Relaxed structures: amorphous B0.9Ba0.1O1.45 on GaN

The learned potential PET-MAD made the insulator by melting and quenching. DFT then relaxed each cell, the stacks only partly.

A cell of the glass alone (B46Ba5O74), relaxed in r2SCAN:
125
Lattice="13.109 0.3718 -0.3739 0.3718 12.2058 0.2729 -0.3739 0.2729 11.0297" pbc="T T T"
O 7.191 4.349 -0.038
B 12.882 9.758 0.008
O 3.285 6.001 0.234
O 5.669 6.085 0.228
O 11.7 9.236 0.158
B 4.221 0.17 0.259
O 5.947 12.221 0.483
B 6.077 4.828 0.598
O 6.148 8.92 0.632
B 10.909 4.314 0.741
B 2.123 5.542 0.767
Ba 12.55 0.973 1.154
O 0.461 10.135 1.38
O 3.898 11.605 1.447
O 5.378 4.143 1.542
O 10.391 12.334 1.605
O 11.347 4.143 1.879
O 4.296 8.43 1.889
B 5.637 8.461 1.857
B 5.489 2.867 2.026
O 4.336 2.094 2.087
O 1.837 5.486 2.082
B 1.543 9.841 2.139
O 2.009 8.606 2.343
B 9.359 0.577 2.389
O 8.935 1.9 2.462
B 3.14 11.78 2.533
O 6.608 2.312 2.562
B 7.904 2.709 2.756
O 6.517 8.077 2.817
O 2.084 10.958 2.836
B 3.289 8.259 2.892
O 8.146 4.012 3.145
B 3.761 1.676 3.24
O 2.999 0.516 3.259
B 2.369 5.751 3.366
O 3.317 6.816 3.44
O 9.639 5.777 3.741
B 9.215 4.456 3.844
O 9.465 11.992 3.772
O 0.053 1.931 4.015
B 6.425 7.346 3.991
Ba 12.607 4.976 4.106
B 8.902 6.875 4.079
O 9.548 8.085 4.167
O 3.661 8.844 4.173
O 3.869 2.43 4.358
O 1.935 5.099 4.405
O 7.586 6.735 4.391
B 10.225 11.084 4.421
O 11.593 11.097 4.396
O 9.983 3.704 4.678
B 3.955 7.526 4.721
O 5.356 7.189 4.79
B 0.643 1.431 5.012
B 9.443 8.871 5.283
O 9.577 10.203 5.256
B 12.439 10.368 5.255
O 12.108 9.014 5.471
O 8.582 2.033 5.588
B 9.764 2.719 5.635
B 3.881 2.329 5.723
Ba 2.827 10.767 5.729
O 6.677 0.705 5.846
O 3.273 7.225 5.92
O 1.255 0.949 5.999
O 0.381 10.557 6.187
B 5.444 0.359 6.262
O 4.361 1.177 6.304
B 7.603 1.566 6.432
O 10.778 2.483 6.495
O 3.513 3.374 6.478
O 12.414 6.956 6.5
O 9.05 8.237 6.466
O 11.738 4.759 6.627
B 12.39 8.319 6.609
O 5.464 11.252 6.862
B 2.546 4.186 6.979
B 3.66 6.436 6.951
B 7.852 8.517 7.027
O 7.399 9.834 7.051
B 6.057 10.043 7.058
O 1.251 3.744 7.183
O 5.181 8.993 7.238
B 11.401 3.505 7.343
B 12.25 5.826 7.288
O 2.849 5.438 7.407
B 5.675 7.695 7.434
O 7.036 7.52 7.487
O 4.836 6.661 7.638
O 7.415 1.939 7.698
O 12.548 9.031 7.777
O 12.621 2.883 7.899
B 0.83 2.824 8.126
O 10.439 3.931 8.353
O 2.684 10.861 8.463
O 12.601 5.735 8.604
Ba 0.133 11.969 8.566
O 1.801 2.204 8.862
O 9.175 0.988 8.992
B 7.9 1.678 9.02
B 3.67 10.572 9.14
B -0.002 8.501 9.39
B 10.344 3.659 9.632
O 6.988 0.693 9.733
B 10.336 1.205 9.669
O 7.966 2.939 9.768
B 0.281 6.008 9.88
O 0.528 7.35 9.866
O 4.707 10.309 9.864
B 1.884 1.44 10.038
O 10.648 2.461 10.23
O 0.109 9.618 10.177
O 11.526 12.381 10.161
O 3.236 1.17 10.327
O 4.069 8.108 10.314
B 6.009 1.15 10.534
B 6.908 3.353 10.478
O 10.143 4.742 10.555
O 0.857 0.946 10.694
B 4.856 9.145 10.661
O 5.853 2.501 10.767
O 0.804 5.297 10.915
Ba 9.322 10.925 10.893
B 4.066 6.885 10.998

A cell of the glass alone (B46Ba5O74), relaxed in r2SCAN:
125
Lattice="12.6385 -0.0818 -0.0795 -0.0818 12.0099 0.0672 -0.0795 0.0672 12.4347" pbc="T T T"
O 9.931 3.175 0.009
O 8.272 11.311 0.103
B 4.392 9.127 0.16
B 8.956 4.089 0.303
O 5.506 9.897 0.31
O 6.071 6.522 0.529
O 2.802 6.637 0.52
B 11.939 11.545 0.471
O 10.578 11.675 0.511
B 1.9 5.607 0.686
B 7.663 0.113 0.893
O 7.95 1.427 1.043
O 7.909 3.793 1.122
O 9.587 8.908 1.082
O 0.15 0.347 1.34
B 5.693 5.595 1.253
O 3.705 8.715 1.266
B 2.778 7.728 1.362
B 6.296 10.176 1.398
B 7.404 2.59 1.545
O 0.916 5.714 1.647
O 6.561 11.526 1.675
O 5.18 4.662 1.974
O 6.886 9.182 2.071
B 9.758 8.492 2.307
B -0.009 1.167 2.416
O 6.374 2.579 2.422
O 1.865 7.776 2.387
O 0.858 2.214 2.486
B 0.945 6.768 2.513
O 10.969 7.854 2.69
B 5.813 3.807 3.041
O 11.674 0.86 3.302
O 2.549 3.599 3.257
B 7.644 9.325 3.267
B 1.266 3.139 3.394
O 8.825 8.617 3.352
O 0.152 6.756 3.629
O 6.798 4.612 3.713
B 11.583 7.35 3.757
O 4.793 3.377 3.989
B 3.534 3.822 4.177
Ba 6.893 0.635 4.343
O 7.181 10.069 4.264
O 8.446 2.888 4.378
O 0.497 3.59 4.427
O 10.785 3.741 4.425
B 7.884 4.181 4.354
B 11.592 0.14 4.451
B 11.897 3.153 4.874
B 9.534 3.616 5.144
O 8.767 4.897 5.136
O 11.242 7.374 5.087
O 10.269 11.908 5.069
O 0.028 11.75 5.16
O 3.202 4.467 5.369
O 10.636 9.61 5.367
B 10.343 8.286 5.708
B 9.985 10.741 5.767
O 11.927 2.357 5.996
Ba 0.909 5.982 6.124
O 1.281 10.162 6.338
B 0.213 11.025 6.292
B 4.128 4.52 6.416
O 5.116 5.43 6.421
O 9.726 3.121 6.498
O 9.456 7.894 6.584
Ba 7.062 8.852 6.6
O 9.076 10.75 6.77
O 6.951 11.773 6.791
B 10.862 2.478 6.872
B 8.196 11.803 7.202
O 2.269 8.234 7.303
B 1.264 9.141 7.26
O 12.012 11.043 7.316
O 3.908 3.657 7.461
B 6.03 5.488 7.507
O 6.925 6.436 7.599
O 12.011 4.632 7.745
Ba 9.423 5.62 7.786
O 8.852 0.729 7.958
O 0.134 8.973 8.04
O 10.957 1.83 8.083
B 11.932 9.96 8.179
O 5.943 4.421 8.435
O 4.299 8.809 8.437
B 10.088 0.871 8.513
B 4.853 3.61 8.486
B 3.039 7.967 8.54
O 3.432 6.591 8.644
B 0.314 4.554 8.741
O 1.358 5.517 8.704
B 5.309 8.927 9.219
O 11.083 9.882 9.231
B 2.593 5.724 9.271
O 4.642 2.752 9.514
O 10.467 0.119 9.582
O 0.536 3.52 9.62
O 6.464 9.087 9.643
O 2.933 1.094 9.698
O 2.261 8.387 9.679
B 10.404 10.813 9.974
B 3.516 2.252 10.101
B 1.76 0.582 10.212
O 9.386 6.641 10.21
O 0.59 1.241 10.313
B 0.006 2.478 10.308
O 3.023 5.08 10.381
O 10.512 4.573 10.584
O 1.729 11.279 10.67
B 2.57 8.842 10.89
B 9.624 5.604 10.964
O 11.596 2.504 11.099
O 9.741 10.386 11.089
O 2.973 2.866 11.211
B 2.626 4.173 11.314
O 3.886 8.94 11.315
B 10.677 3.458 11.366
B 1.003 10.487 11.534
O 1.541 9.247 11.743
Ba 7.901 8.108 11.792
O 12.469 10.76 12.036
O 8.908 5.402 12.169
B 9.512 11.137 12.229
O 1.884 4.537 12.405

A cell of the glass alone (B46Ba5O74), relaxed in r2SCAN:
125
Lattice="12.8669 0.069 0.2812 0.069 11.8585 0.2712 0.2812 0.2712 12.388" pbc="T T T"
O 3.91 1.287 0.21
O 4.019 8.797 0.456
O 8.5 2.75 0.645
O 5.811 7.252 0.645
O 9.981 4.598 0.853
O 8.674 6.572 0.944
B 4.597 7.719 1.083
O 9.542 10.048 1.112
O 10.823 0.15 1.231
B 9.686 5.785 1.443
B 3.548 1.041 1.535
B 8.704 2.173 1.938
O 11.906 2.162 1.924
B 10.227 10.888 1.923
O 2.807 11.746 1.965
B 11.571 0.859 2.138
Ba 3.381 4.354 2.082
O 4.107 7.228 2.243
O 12.758 9.564 2.194
B 1.032 9.604 2.337
O 7.929 1.245 2.424
O 3.92 1.806 2.533
B 11.041 3.079 2.497
O 10.269 6.179 2.619
O 9.744 2.753 2.713
B 3.137 10.729 2.775
O 2.201 9.68 2.909
O 11.617 4.204 3.037
O 11.954 0.253 3.317
O 10.282 10.517 3.271
O 5.758 3.982 3.402
B 11.044 5.379 3.448
Ba 8.381 8.335 3.378
O 4.303 10.688 3.46
B 6.391 5.063 3.57
B 3.916 7.41 3.593
O 6.985 6.158 3.704
Ba 6.003 1.164 3.941
B 5.125 9.612 3.939
O 6.409 9.842 4.049
B 11.375 10.971 3.967
O 3.157 6.409 4.11
O 4.448 8.438 4.282
O 11.313 5.771 4.706
O 2.316 4.228 4.774
O 10.968 8.156 4.906
O 11.816 10.375 5.125
B 2.874 5.646 5.257
O 9.239 6.746 5.483
B 10.677 6.829 5.497
B 3.371 3.804 5.578
B 11.642 9.078 5.59
O 4.009 4.96 5.937
O 3.652 2.537 5.989
O 8.16 4.693 6.101
B 8.264 6.075 6.133
O 1.945 6.212 6.198
O 11.348 1.906 6.295
Ba 12.782 4.104 6.347
B 2.693 1.659 6.51
O 1.39 1.852 6.49
O 6.864 2.773 6.559
B 7.129 4.104 6.79
O 11.247 6.683 6.843
O 7.35 6.815 6.838
O 12.229 8.855 6.822
O 5.542 0.909 6.994
O 3.209 0.497 7.135
B 10.376 2.151 7.144
Ba 12.813 11.713 7.344
O 9.311 1.295 7.411
B 12.021 7.617 7.44
B 6.333 1.914 7.492
B 2.273 6.061 7.519
O 6.338 4.821 7.64
B 6.371 6.203 7.584
B 4.461 0.344 7.655
O 10.482 3.307 7.983
O 1.602 5.076 8.238
O 3.151 6.878 8.161
O 5.493 6.966 8.246
B 9.376 0.47 8.536
O 12.704 7.327 8.578
O 6.611 2.028 8.819
O 10.365 11.351 8.828
B 4.307 6.836 8.907
O 4.722 11.466 9.056
B 9.931 3.41 9.24
B 7.904 2.013 9.287
O 8.495 0.788 9.532
O 8.608 3.172 9.467
B 1.614 5.357 9.622
O 11.059 9.283 9.691
B 12.435 6.788 9.811
O 11.622 1.594 10.018
B 10.98 10.689 9.978
O 12.405 11.21 10.053
O 0.5 5.944 10.151
B 12.502 0.566 10.331
O 3.657 1.089 10.324
O 10.795 3.763 10.272
O 4.315 6.805 10.266
B 4.3 11.728 10.324
O 2.695 5.096 10.361
B 11.788 2.864 10.534
O 11.305 7.078 10.52
B 10.885 8.377 10.667
O 0.745 0.804 10.792
B 1.003 2.106 11.149
B 3.541 5.963 11.093
O 12.933 3.168 11.221
O 6.073 9.094 11.234
O 4.371 10.796 11.307
O 10.355 11 11.255
O 7.684 7.31 11.359
B 3.352 1.635 11.544
O 2.203 2.392 11.704
B 6.602 7.979 11.835
B 4.922 9.646 11.752
O 8.354 5.073 11.868
O 10.36 8.715 11.895
B 8.326 6.404 12.161
B 10.17 10.044 12.168
O 3.675 5.952 12.39
B 9.143 4.258 12.665

A cell of the glass alone (B46Ba5O74), relaxed in r2SCAN:
125
Lattice="13.2012 -0.5212 0.3097 -0.5212 12.0818 0.4157 0.3097 0.4157 12.3309" pbc="T T T"
O 0.598 7.541 0.591
B 6.16 6.548 0.725
O 2.682 5.274 0.799
B 1.498 8.538 0.768
O 6.652 7.879 0.9
O 2.727 10.991 0.912
O 11.358 3.315 1.04
O 4.838 6.314 1.04
O 12.158 5.484 1.415
O 6.067 10.891 1.352
Ba 6.604 3.306 1.51
B -0.181 6.954 1.543
B 2.435 4.468 1.822
B 11.607 4.343 1.904
O 1.6 9.2 1.972
B 2.427 10.308 2.05
O 1.138 4.286 2.307
O 3.476 3.826 2.518
O -0.101 7.29 2.866
Ba 7.585 9.717 3.042
O 10.216 9.931 3.114
O 11.218 4.211 3.208
O 8.756 7.089 3.319
B 11.342 9.481 3.3
O 2.897 10.658 3.292
O 7.085 5.165 3.436
O 7.901 2.117 3.511
B 0.914 3.69 3.527
O 12.549 9.09 3.523
B 0.029 8.427 3.582
O 3.648 8.455 3.582
B 8.124 5.856 3.744
B 3.238 3.64 3.852
B 4.34 7.449 4.147
B 3.391 9.699 4.128
B 11.624 3.444 4.249
O 3.853 6.165 4.185
B 7.838 1.038 4.258
O 12.884 2.928 4.341
O 1.995 3.362 4.325
B 9.643 6.752 4.351
O 4.275 3.891 4.744
O 10.785 7.367 4.735
O 5.556 7.727 4.745
O 7.871 11.826 4.654
O 9.053 5.604 4.848
O 0.698 8.431 4.768
B 4.545 5.214 4.894
O 5.802 10.795 5.167
O 10.723 3.231 5.272
O 7.076 0.949 5.47
O 3.641 9.913 5.461
Ba 7.56 3.551 5.739
B 6.028 6.873 5.723
O 5.489 5.592 5.818
B 6.897 11.585 5.768
B 0.229 8.603 6.05
B 4.857 10.265 5.972
B 10.894 7.816 6.052
B 10.949 2.714 6.525
O 6.989 7.292 6.54
O 12.082 8.084 6.617
O 9.693 7.939 6.67
O 12.16 2.353 6.943
O 7.334 10.975 7.01
O 0.273 1.034 7.078
O 1.11 8.712 7.088
O 9.815 2.655 7.321
O 5.134 10.053 7.321
O 0.337 10.876 7.456
B 6.443 10.32 7.764
B 12.816 1.576 7.867
B 7.2 6.81 7.862
B 1.053 9.805 7.94
B 9.493 7.941 8.043
O 7.181 5.252 8.055
B 0.382 12.07 8.142
O 8.337 7.356 8.508
B 9.572 2.082 8.553
O 9.567 0.726 8.689
O 5.933 6.909 8.718
B 6.091 5.555 8.855
O 10.407 8.448 8.863
O 6.679 9.82 9.028
O 1.757 9.881 9.1
O 12.761 1.858 9.205
O 1.007 12.194 9.313
O 12.37 4.208 9.361
O 11.366 6.361 9.447
O 9.241 2.903 9.592
B 9.018 0.174 9.835
O 5.524 4.709 9.756
B 12.459 2.955 9.931
B 11.125 7.764 9.918
Ba 4.17 8.818 9.867
B 11.76 5.241 10.05
B 7.535 9.872 10.106
B 1.416 11.026 10.067
O 12.352 8.428 10.205
O 8.357 10.913 10.361
Ba 8.716 5.576 10.602
B 8.745 2.363 10.84
O 2.633 11.359 10.834
O 8.621 0.976 10.864
B 4.901 5.156 10.905
O 7.467 8.809 10.978
O 0.371 10.648 11.019
O 4.262 6.357 11.107
O 10.231 7.727 11.129
B 12.478 9.359 11.187
O 12.221 2.778 11.277
O 11.377 4.988 11.373
O 5.23 10.552 11.574
O 8.433 3.196 11.797
B 11.764 3.829 12.015
B 10.285 8.796 11.967
B 2.812 10.773 12.016
O 4.923 4.544 12.121
O 2.605 9.364 12.075
O 11.413 9.545 12.107
B 7.88 8.72 12.298
B 4.302 5.895 12.579
O 7.316 6.045 12.59
B 5.785 10.951 12.631
O 9.134 9.092 12.709

A cell of the glass alone (B46Ba5O74), relaxed in r2SCAN:
125
Lattice="12.046 -0.1099 -0.5325 -0.1099 13.1267 0.1605 -0.5325 0.1605 11.0984" pbc="T T T"
B 10.446 0.984 0.031
O 5.526 4.657 0.217
O 4.008 6.472 0.172
B 0.763 0.498 0.277
O 11.144 7.893 0.313
O 11.741 1.047 0.404
O 1.997 1.548 0.432
O 1.266 3.807 0.387
B 1.392 5.143 0.426
O 10.262 5.678 0.376
O 9.611 12.986 0.448
O 6.549 2.561 0.552
O 7.489 0.444 0.827
B 6.467 3.895 0.87
B 4.702 5.526 0.862
B 8.383 12.636 0.885
B 10.532 6.866 1.076
O 8.056 11.341 1.124
O 1.095 12.429 1.081
B 7.069 1.594 1.379
O 7.966 9.037 1.378
B 2.911 1.483 1.537
O 1.13 5.859 1.561
O 7.456 6.751 1.559
O 3.788 2.425 1.734
B 8.577 10.224 1.703
O 7.304 4.391 1.811
O 4.591 5.421 2.225
B 7.657 7.981 2.153
B 1.835 12.453 2.198
O 2.768 0.37 2.36
B 7.364 5.645 2.354
O 10.343 6.993 2.364
O 9.614 10.183 2.584
O 3.714 9.878 2.697
O 7.015 1.742 2.761
B 1.014 5.415 2.853
O 0.92 4.065 3.134
O 3.938 7.494 3.122
O 1.751 11.365 3.052
B 3.931 6.119 3.208
B 3.304 8.656 3.245
B 2.466 10.276 3.204
O 9.863 12.436 3.239
O 9.321 1.501 3.379
O 7.371 8.125 3.509
B 10.127 11.101 3.511
B 8.006 1.251 3.595
O 7.234 5.76 3.717
O 1.205 6.338 3.842
O 2.076 9.058 3.823
B 10.062 0.409 3.881
Ba 4.398 2.283 4.199
O 3.381 5.407 4.211
B 6.984 7.016 4.222
Ba 11.507 8.208 4.243
B 1.232 3.654 4.397
O 7.717 0.417 4.63
O 10.752 10.641 4.579
O 1.486 2.317 4.662
B 2.088 5.815 4.884
O 10.716 0.407 5.058
O 3.182 12.853 5.306
O 1.498 4.562 5.378
O 6.267 7.076 5.377
B 6.664 12.788 5.405
O 5.584 0.202 5.589
O 6.963 11.465 5.639
B 0.985 1.814 5.856
O 2.326 6.752 5.944
B 5.612 8.122 5.995
B 5.923 10.624 6.027
B 10.786 1.418 6.138
O 7.803 3.647 6.066
O 6.266 9.306 6.122
O 5.483 3.959 6.17
O 4.683 11.102 6.244
B 4.357 12.486 6.172
B 2.779 0.176 6.331
O 9.537 2.105 6.259
B 9.133 3.368 6.296
O -0.121 2.423 6.369
O 4.331 7.932 6.419
O 10.05 4.393 6.525
B 3.603 6.762 6.474
O 1.609 0.828 6.554
B 6.715 4.096 6.738
B 4.272 4.31 6.853
Ba 9.995 11.308 6.933
B 9.822 5.642 7.033
O 10.869 6.52 6.953
O 4.11 5.675 7.11
O 10.969 8.888 7.074
O 3.43 3.358 7.171
O 11.095 0.63 7.345
O 3.653 13.033 7.417
O 8.647 6.024 7.595
B 10.83 7.756 7.703
Ba 0.941 4.479 7.952
O 6.776 4.631 8.014
B 7.514 0.531 8.195
O 8.126 12.644 8.177
O 6.748 1.514 8.364
B 7.816 5.365 8.481
B 11.434 1.122 8.555
O 11.172 2.478 8.844
O 10.644 7.522 9.073
Ba 4.329 1.754 9.246
B 10.22 3.016 9.683
O 2.156 3.14 9.74
O 10.114 4.372 9.661
O 8.042 5.486 9.82
O 1.858 10.586 9.888
O 0.01 0.426 9.975
B 11.091 8.207 10.167
B 1.34 9.332 10.236
B 2.551 11.616 10.225
O 2.234 8.305 10.255
O 9.384 2.218 10.429
B 9.293 5.276 10.355
O 1.322 6.076 10.453
O 0.043 9.275 10.518
O 3.234 12.598 10.506
B 2.326 7.011 10.678
B 1.496 2.997 10.849

A cell of the glass alone (B46Ba5O74), relaxed in r2SCAN:
125
Lattice="12.0425 0.3463 -0.0092 0.3463 12.3027 0.253 -0.0092 0.253 11.8825" pbc="T T T"
O 3.4 0.37 0.107
O 11.281 2.566 0.204
B 10.501 1.372 0.517
B 9.376 6.609 0.471
O 0.529 6.883 0.457
O 9.527 5.232 0.572
Ba 5.111 10.329 0.735
O 9.071 1.573 0.816
B 4.328 3.696 1.077
O 10.293 7.402 1.085
B 11.985 3.236 1.17
Ba 1.449 11.856 1.349
B 11.614 7.276 1.408
O 3.022 3.668 1.513
O 1.103 2.338 1.676
O 11.523 4.412 1.663
B 10.162 4.65 1.668
O 10.809 0.879 1.926
O 5.368 4.004 1.906
B 9.424 1.014 2.023
O 5.943 1.733 2.064
B 2.298 2.765 2.217
B 6.236 3.055 2.349
O 3.143 10.227 2.319
O 11.957 7.277 2.727
O 1.808 8.335 2.695
O 9.476 4.277 2.752
O 6.167 11.737 2.876
O 8.682 0.543 3.049
B 5.963 0.761 2.993
O 7.365 3.356 3.024
B 8.136 4.48 3.019
O 7.664 5.728 3.149
B 2.351 9.543 3.147
B 1.022 7.442 3.338
O 2.759 2.247 3.392
O 5.906 9.498 3.387
O 5.855 7.164 3.568
O 1.69 0.136 3.806
B 7.125 6.788 3.816
B 6.049 10.752 3.86
B 5.336 8.366 4.058
B 2.427 1.188 4.212
O 9.596 10.769 4.207
O 5.964 1.082 4.32
O 1.775 10.016 4.316
B 9.689 12.137 4.301
O 0.612 4.807 4.615
O 1.359 7.061 4.623
O 7.878 7.526 4.693
O 10.009 8.507 4.763
B 9.234 7.392 4.946
O 4.387 8.466 4.938
O 10.003 0.5 5.014
B 1.72 11.296 4.98
B 9.734 9.786 5.145
B 0.524 3.673 5.235
O 6.106 11.093 5.186
B 1.373 5.84 5.279
O 9.758 6.185 5.264
O 2.976 1.242 5.494
B 6.251 12.416 5.543
O 0.421 11.452 5.58
O 0.588 2.616 5.857
O 8.774 4.148 6.016
O 2.74 11.275 6.085
B 11.426 12.485 6.065
B 9.379 5.323 6.279
O 2.041 5.64 6.387
O 7.781 1.993 6.526
O 9.631 10.134 6.468
O 5.94 0.503 6.581
Ba 2.675 8.479 6.565
B 3.093 12.463 6.588
B 6.539 1.71 6.915
B 8.569 3.108 7.021
O 11.026 0.517 7.159
O 9.868 2.628 7.484
Ba 2.847 3.328 7.543
O 9.426 8.005 7.475
O 9.7 5.673 7.572
B 9.709 9.317 7.573
O 2.856 0.453 7.686
O 5.788 2.595 7.688
B 10.363 1.449 7.903
O 7.835 3.715 8.219
B 6.503 3.611 8.323
B 9.782 6.898 8.291
O 10.059 9.954 8.74
O 2.091 10.8 8.672
O 0.379 9.246 8.95
O 5.689 4.485 9.008
O 4.861 8.835 8.975
B 2.669 12.01 8.97
O 0.815 3.634 9.151
B 11.26 10.297 9.214
O 10.307 1.265 9.295
B 5.108 10.04 9.359
O 10.111 6.874 9.547
B 1.471 9.898 9.495
B 5.898 5.658 9.696
O 4.875 6.542 9.693
Ba 10.178 4.284 9.816
O 5.273 11.144 9.887
O 3.434 2.203 10.134
B 1.359 4.393 10.068
O 11.457 11.339 10.075
O 2.616 12.455 10.243
B 5.006 7.83 10.254
O 2.744 4.435 10.363
O 7.08 5.923 10.369
B 11.049 12.6 10.424
O 1.959 7.151 10.513
B 3.578 3.432 10.736
O 2.061 9.536 10.675
B 3.12 0.988 10.755
B 2.643 8.282 10.831
O 0.594 5.255 10.877
O 6.262 8.111 10.89
B 7.221 7.145 11.018
B 0.988 6.509 11.237
O 3.958 8.268 11.165
O 4.568 3.68 11.653
O 11.155 12.854 11.744
O 8.268 7.444 11.824
